Relaxed crystal structures

Ag2NiO2 (R-3m), relaxed in PBEsol:
{"group": "R-3m", "cell": {"a": 2.86, "c": 24.825}, "sites": [["Ni", "3a", 0, 0, 0], ["Ag", "6c", 0, 0, 0.2124], ["O", "6c", 0, 0, 0.6269]]}

Ag2NiO2 (P-3m1), relaxed in PBEsol:
{"group": "P-3m1", "cell": {"a": 2.867, "c": 8.58}, "sites": [["Ni", "1a", 0, 0, 0], ["O", "2d", "1/3", "2/3", 0.1113], ["Ag", "2d", "1/3", "2/3", 0.3679]]}

Ag3Ni2O4 (P63/mmc), relaxed in r2SCAN:
{"group": "P6_3/mmc", "cell": {"a": 2.914, "c": 28.41}, "sites": [["Ag", "2c", "1/3", "2/3", 0.25], ["Ag", "4f", "1/3", "2/3", 0.0402], ["Ni", "4f", "2/3", "1/3", 0.1424], ["O", "4e", 0, 0, 0.1066], ["O", "4f", "1/3", "2/3", 0.1767]]}

AgNiAsO4 (R-3), relaxed in r2SCAN:
{"group": "R-3", "cell": {"a": 4.94, "c": 26.708}, "sites": [["Ni", "6c", 0, 0, 0.1646], ["As", "6c", 0, 0, 0.4341], ["Ag", "6c", 0, 0, 0.2886], ["O", "6c", 0, 0, 0.372], ["O", "18f", 0.0012, 0.3425, 0.1218]]}

NiAg7O2 (R-3m), relaxed in r2SCAN:
{"group": "R-3m", "cell": {"a": 2.895, "c": 61.509}, "sites": [["Ni", "3a", 0, 0, 0], ["O", "6c", 0, 0, 0.349], ["Ag", "6c", 0, 0, 0.3849], ["Ag", "6c", 0, 0, 0.7561], ["Ag", "6c", 0, 0, 0.1281], ["Ag", "3b", 0, 0, 0.5]]}

Ni2Ag15O3 (P-3m1), relaxed in r2SCAN:
{"group": "P-3m1", "cell": {"a": 2.908, "c": 41.775}, "sites": [["O", "1a", 0, 0, 0], ["Ni", "2d", "1/3", "2/3", 0.0298], ["O", "2d", "2/3", "1/3", 0.0523], ["Ag", "2d", "2/3", "1/3", 0.1045], ["Ag", "2c", 0, 0, 0.16], ["Ag", "2d", "1/3", "2/3", 0.2169], ["Ag", "2d", "2/3", "1/3", 0.2737], ["Ag", "2c", 0, 0, 0.3303], ["Ag", "2d", "1/3", "2/3", 0.3869], ["Ag", "2d", "2/3", "1/3", 0.4434], ["Ag", "1b", 0, 0, 0.5]]}

Ni2Hg15O3 (C2/m), relaxed in r2SCAN:
{"group": "C2/m", "cell": {"a": 5.476, "b": 3.036, "c": 50.542, "beta": 92.91}, "sites": [["Ni", "4i", 0.3383, 0, 0.4764], ["Hg", "2a", 0, 0, 0], ["Hg", "4i", 0.0175, 0, 0.0602], ["Hg", "4i", 0.0746, 0, 0.2373], ["Hg", "4i", 0.0976, 0, 0.2979], ["Hg", "4i", 0.122, 0, 0.3578], ["Hg", "4i", 0.354, 0, 0.5857], ["Hg", "4i", 0.4438, 0, 0.8212], ["Hg", "4i", 0.465, 0, 0.8815], ["O", "2c", 0, 0, 0.5], ["O", "4i", 0.3353, 0, 0.5407]]}

Ni2Ag15O3 (P-3m1), relaxed in PBEsol:
{"group": "P-3m1", "cell": {"a": 2.873, "c": 41.385}, "sites": [["O", "1a", 0, 0, 0], ["Ni", "2d", "1/3", "2/3", 0.0307], ["O", "2d", "2/3", "1/3", 0.0523], ["Ag", "2d", "2/3", "1/3", 0.1058], ["Ag", "2c", 0, 0, 0.1614], ["Ag", "2d", "1/3", "2/3", 0.2179], ["Ag", "2d", "2/3", "1/3", 0.2743], ["Ag", "2c", 0, 0, 0.3307], ["Ag", "2d", "1/3", "2/3", 0.3871], ["Ag", "2d", "2/3", "1/3", 0.4436], ["Ag", "1b", 0, 0, 0.5]]}

AgNiAsO4 (R-3), relaxed in r2SCAN+U:
{"group": "R-3", "cell": {"a": 4.956, "c": 26.691}, "sites": [["Ni", "6c", 0, 0, 0.1645], ["As", "6c", 0, 0, 0.4339], ["Ag", "6c", 0, 0, 0.2885], ["O", "6c", 0, 0, 0.3718], ["O", "18f", 0.0025, 0.3443, 0.1216]]}
